Relaxed point defects in CuAlGeSiP4 (I-4)

Each is one defect in a periodic cell, named by the atoms that it adds and removes. Nearby atoms may have rearranged, and its site needn't be the most stable one. Unless it was free, the lattice is the bulk crystal's, which may come from another functional.

One Cu vacancy (Al8Cu7Ge8P32Si8), relaxed in r2SCAN:
63
Lattice="-10.7093 0 0 0 -10.7093 0 16.0639 16.0639 10.5655" pbc="T T T"
Ge -8.058 -8.056 0.025
Cu -5.355 -5.355 0
Cu 0 -5.355 0
Ge -2.651 -2.653 0.025
Cu -5.355 0 0
P -1.313 -1.184 1.235
P 1.313 1.184 1.235
P -6.718 -6.616 1.297
P -1.353 -6.629 1.3
P -3.991 -4.094 1.297
P 1.353 -4.08 1.3
P -6.716 -1.261 1.303
P -3.993 1.261 1.303
Si -2.669 -5.356 2.639
Si 2.669 -5.353 2.639
Al -5.357 -2.68 2.637
Al -0.026 -2.633 2.602
Si -2.662 -0.031 2.619
Si 2.662 0.031 2.619
Al 0.026 2.633 2.602
Al -5.353 2.68 2.637
P -1.408 -4.021 3.971
P 3.935 -4.035 3.983
P -3.941 -1.324 3.979
P 1.42 -1.318 3.969
P -1.42 1.318 3.969
P 3.941 1.324 3.979
P -3.935 4.035 3.983
P 1.408 4.021 3.971
Cu 2.672 -2.673 5.281
Ge 0 0 5.273
Ge 5.355 0 5.283
Cu -2.672 2.673 5.281
Cu 2.681 2.683 5.284
Ge 0 5.355 5.283
Ge 5.355 5.355 5.293
Cu 8.028 8.027 5.284
P 1.32 1.419 6.582
P 6.679 1.414 6.586
P 4.037 3.935 6.597
P 9.375 3.947 6.594
P 1.334 6.763 6.594
P 6.673 6.774 6.597
P 4.03 9.296 6.586
P 9.389 9.29 6.582
Si 5.386 2.692 7.946
Si 10.711 2.685 7.926
Si 5.324 8.017 7.946
Si 10.708 8.024 7.926
Al 2.674 10.711 7.928
Al 8.035 10.707 7.928
Al 7.988 5.329 7.963
Al 2.722 5.381 7.963
P 6.538 4.042 9.331
P 11.984 4.002 9.266
P 4.171 6.668 9.331
P 9.435 6.707 9.266
P 6.616 9.348 9.263
P 11.97 9.346 9.268
P 4.094 12.071 9.263
P 9.448 12.073 9.268
Ge 13.411 8.006 10.541
Ge 8.008 13.413 10.541
